Relaxed surfaces of La2Ni7 (R-3m)

Miller indices refer to the conventional cell with roughly a = 5.0 Å, c = 36.8 Å. A slab's termination, or an adsorbate's site, needn't be the most stable one. Unless it was free, the lattice is the bulk crystal's, which may come from another functional.

A (0001) slab (8 La and 28 Ni atoms, net moment 8.3 μB), relaxed in r2SCAN:
36
Lattice="4.9906 0 0 0 8.644 0 0 0 27.8759" pbc="T T F"
Ni 0 8.605 8.154
La 2.495 1.371 8.326
La 0 5.788 8.426
Ni 0 1.46 9.987
Ni 1.249 3.616 9.987
Ni 3.742 3.616 9.987
Ni 2.495 5.754 10.03
Ni 1.257 7.899 10.034
Ni 3.734 7.899 10.034
Ni 0 2.882 11.933
Ni 2.495 4.304 11.947
Ni 0 0.02 11.97
La 2.495 1.442 12.033
Ni 2.495 7.204 11.968
La 0 5.762 12.062
Ni 0 1.441 13.938
Ni 1.246 3.599 13.93
Ni 3.744 3.599 13.93
Ni 2.495 5.763 13.938
Ni 1.246 7.927 13.946
Ni 3.744 7.927 13.946
La 2.495 1.44 15.843
La 0 5.763 15.814
Ni 0 0 15.943
Ni 0 2.861 15.906
Ni 2.495 4.321 15.908
Ni 2.495 7.222 15.928
Ni 1.257 3.626 17.842
Ni 3.734 3.626 17.842
Ni 2.495 5.771 17.846
Ni 0 1.422 17.888
Ni 1.249 7.909 17.889
Ni 3.742 7.909 17.889
La 0 5.737 19.45
La 2.495 1.511 19.55
Ni 0 2.921 19.722

A (0001) slab (4 La and 14 Ni atoms, net moment 4.5 μB), relaxed in r2SCAN with the first 9 atoms held:
18
Lattice="4.9906 0 0 -2.4953 4.322 0 0 0 27.1227" pbc="T T F"
Ni 0 2.881 11.939
Ni 0 0 11.963
La 2.495 1.441 12.078
Ni 0 1.441 13.938
Ni -1.248 3.602 13.938
Ni 1.248 3.602 13.938
La 2.495 1.441 15.798
Ni 0 0 15.937
Ni 0 2.881 15.913
Ni 0 0 8.161
La 2.495 1.441 8.237
Ni 0 1.453 10.015
Ni -1.237 3.596 10.015
Ni 1.237 3.596 10.015
Ni 0 1.443 17.871
Ni -1.245 3.6 17.871
Ni 1.245 3.6 17.871
La 2.495 1.441 19.351
